Relaxed surfaces of HgNbO3 (P-1)

Miller indices refer to the conventional cell with roughly a = 3.9 Å, b = 4.1 Å, c = 10.1 Å, alpha = 88.0°, beta = 79.0°, gamma = 89.7°. A slab's termination, or an adsorbate's site, needn't be the most stable one. Unless it was free, the lattice is the bulk crystal's, which may come from another functional.

A (01-1) slab (6 Hg, 6 Nb and 18 O atoms), relaxed in r2SCAN+rVV10:
30
Lattice="3.8486 0 0 -2.0913 10.5297 0 0 0 27.0431" pbc="T T F"
O 1.874 3.639 7.398
O 2.065 0.988 8.36
Nb 1.918 2.796 8.876
Hg 1.243 10.102 9.104
O -0.007 3.138 9.466
Hg -1.193 8.179 10.011
O 1.927 4.577 10.256
Nb 0.017 4.731 10.77
O -0.038 6.602 10.788
O 1.863 1.749 11.062
O 0.005 9.667 11.984
O 0.006 4.217 12.464
Nb 1.897 0.927 12.616
Hg 1.11 8.172 12.975
O -0.033 1.246 13.11
O 1.884 2.692 13.933
Hg 2.499 6.295 14.068
Nb -0.046 3.01 14.428
O -0.246 10.25 14.579
O -0.245 4.8 15.059
O -0.011 2.189 15.981
O -0.202 7.866 16.255
Nb -0.258 9.737 16.274
O 1.682 9.89 16.788
Hg 0.953 6.288 17.032
O 1.858 0.8 17.577
Hg 2.365 4.365 17.939
Nb -0.066 1.142 18.167
O -0.214 2.95 18.683
O -0.023 0.299 19.645

A (10-1) slab (8 Hg, 8 Nb and 24 O atoms), relaxed in r2SCAN+rVV10:
40
Lattice="4.0202 0 0 0.3308 11.2795 0 0 0 27.1398" pbc="T T F"
O 2.283 5.403 7.607
O 2.157 8.583 8.001
O 2.288 2.176 8.076
Hg 3.607 10.037 8.244
Hg 0.762 0.805 8.262
Nb 2.536 3.938 8.716
O 4.182 6.907 8.902
Nb 1.952 6.959 8.865
O 0.315 3.716 9.011
O 2.235 5.176 10.207
O 2.193 7.655 10.756
O 2.187 10.769 10.966
Hg 3.338 0.916 11.396
Nb 2.493 5.935 12.027
Nb 1.938 9.196 11.985
O 4.164 9.206 11.969
O 0.261 5.935 12.1
Hg 0.791 2.874 12.156
O 2.208 4.266 12.87
O 2.229 7.43 13.309
O 2.189 9.903 13.831
O 1.88 1.788 14.269
O 3.827 0.119 15.039
Hg 3.297 3.18 14.983
Nb 1.595 0.119 15.113
O 0.254 8.128 15.17
Nb 2.48 8.138 15.155
Hg 0.749 5.138 15.743
O 2.232 6.565 16.173
O 2.225 9.679 16.384
O 1.853 0.878 16.933
O 3.772 2.338 18.129
O 4.256 10.426 18.238
Nb 2.466 10.375 18.275
Nb 1.551 2.116 18.424
Hg 3.326 5.249 18.878
Hg 0.811 7.297 18.896
O 1.799 3.879 19.064
O 2.261 8.751 19.139
O 1.805 0.652 19.533

A (1-10) slab (8 Hg, 8 Nb and 24 O atoms), relaxed in r2SCAN+rVV10 with the first 20 atoms held:
40
Lattice="5.5816 0 0 1.6479 9.6898 0 0 0 26.9" pbc="T T F"
O 2.666 6.328 11.31
O 5.413 6.807 11.267
Nb 2.941 4.156 11.353
O 2.691 2.326 11.701
Hg 0.828 1.412 11.981
Hg 4.269 0.057 12.171
O 4.055 8.833 12.452
O 4.079 4.831 12.842
Nb 3.805 7.003 12.8
O 1.332 4.352 12.885
O 2.502 7.174 14.015
Nb 5.611 4.523 14.1
O 5.336 6.695 14.058
O 5.361 2.693 14.448
Hg 3.498 1.779 14.729
Hg 1.358 0.424 14.919
O 6.725 9.2 15.199
Nb 6.474 7.37 15.547
O 4.002 4.719 15.633
O 1.168 5.198 15.59
O 4.307 3.659 7.368
O 5.855 5.808 8.497
Nb 5.448 3.847 8.641
Hg 4.174 0.863 9.014
O 0.386 1.993 8.952
Hg 3.586 9.29 9.257
O 1.78 8.21 9.467
O 1.635 4.485 10.029
Nb 1.117 6.545 10.037
O 4.389 3.97 10.213
O 5.027 7.556 16.688
Nb 2.717 4.981 16.863
O 2.199 7.041 16.871
O 2.054 3.316 17.433
Hg 5.829 2.236 17.643
Hg 3.593 0.974 17.886
O 3.448 9.533 17.948
Nb 3.967 7.68 18.259
O 3.561 5.718 18.403
O 5.109 7.867 19.532

A (100) slab (6 Hg, 6 Nb and 18 O atoms), relaxed in r2SCAN+rVV10:
30
Lattice="4.0202 0 0 0.3083 9.8241 0 0 0 25.3459" pbc="T T F"
O 2.293 8.457 7.347
O 0.237 6.558 7.367
Nb 1.995 6.648 7.806
Hg 3.741 9.693 8.129
O 2.357 4.732 8.173
Hg 0.889 1.537 9.358
O 2.107 6.805 9.671
Nb 2.523 4.554 10.058
O 0.305 4.603 10.195
O 2.295 2.709 10.369
O 2.119 9.462 11.169
O 4.103 7.624 11.434
Nb 1.871 7.634 11.532
O 2.278 5.514 11.885
Hg 3.283 0.813 12.086
Hg 0.827 2.425 13.26
O 2.14 7.548 13.461
Nb 2.547 5.428 13.814
O 0.316 5.437 13.912
O 2.3 3.6 14.176
O 1.815 0.529 14.976
O 4.113 8.459 15.151
Nb 1.895 8.507 15.288
O 2.311 6.257 15.675
Hg 3.221 1.7 15.988
Hg 0.678 3.369 17.217
O 2.061 8.329 17.173
Nb 2.423 6.414 17.54
O 2.125 4.605 17.999
O 4.182 6.503 17.979

A (01-1) slab (10 Hg, 10 Nb and 30 O atoms), relaxed in r2SCAN+rVV10 with the first 20 atoms held:
50
Lattice="3.8486 0 0 -2.0913 10.5297 0 0 0 34.3768" pbc="T T F"
O 1.891 2.717 13.914
Hg 2.544 6.292 13.947
Nb -0.026 3.038 14.35
O -0.21 10.507 14.724
O -0.126 4.838 14.883
O -0.09 7.981 15.827
O -0.006 2.313 15.986
Nb -0.19 9.781 16.36
Hg 1.088 6.527 16.763
O 1.741 10.102 16.796
O 1.915 1.069 17.581
Hg 2.567 4.644 17.614
Nb -0.003 1.39 18.017
O -0.187 8.859 18.391
O -0.103 3.19 18.55
O -0.067 6.334 19.494
O 0.017 0.665 19.653
Nb -0.167 8.133 20.027
Hg 1.112 4.879 20.43
O 1.764 8.454 20.463
O 1.855 3.49 7.335
O 2.007 0.862 8.354
Nb 1.894 2.681 8.832
Hg 1.192 10.013 9.145
O -0.028 3.032 9.408
Hg -1.241 8.094 10.041
O 1.906 4.499 10.165
Nb -0.001 4.642 10.685
O -0.056 6.51 10.734
O 1.868 1.683 11.064
O -0.096 9.625 12.098
O -0.016 4.109 12.371
Nb 1.89 0.908 12.652
Hg 1.087 8.159 12.991
O -0.035 1.252 13.107
O -0.159 9.919 21.27
Hg 2.569 3.012 21.385
Nb 1.766 10.264 21.725
O -0.177 7.063 22.006
O -0.097 1.547 22.278
O 1.787 9.489 23.313
O -0.137 4.661 23.643
Nb -0.192 6.529 23.692
O 1.749 6.673 24.212
Hg 1.048 3.077 24.336
O -0.165 8.139 24.969
Hg 2.463 1.158 25.232
Nb 1.762 8.49 25.545
O 1.648 10.31 26.023
O 1.8 7.681 27.042
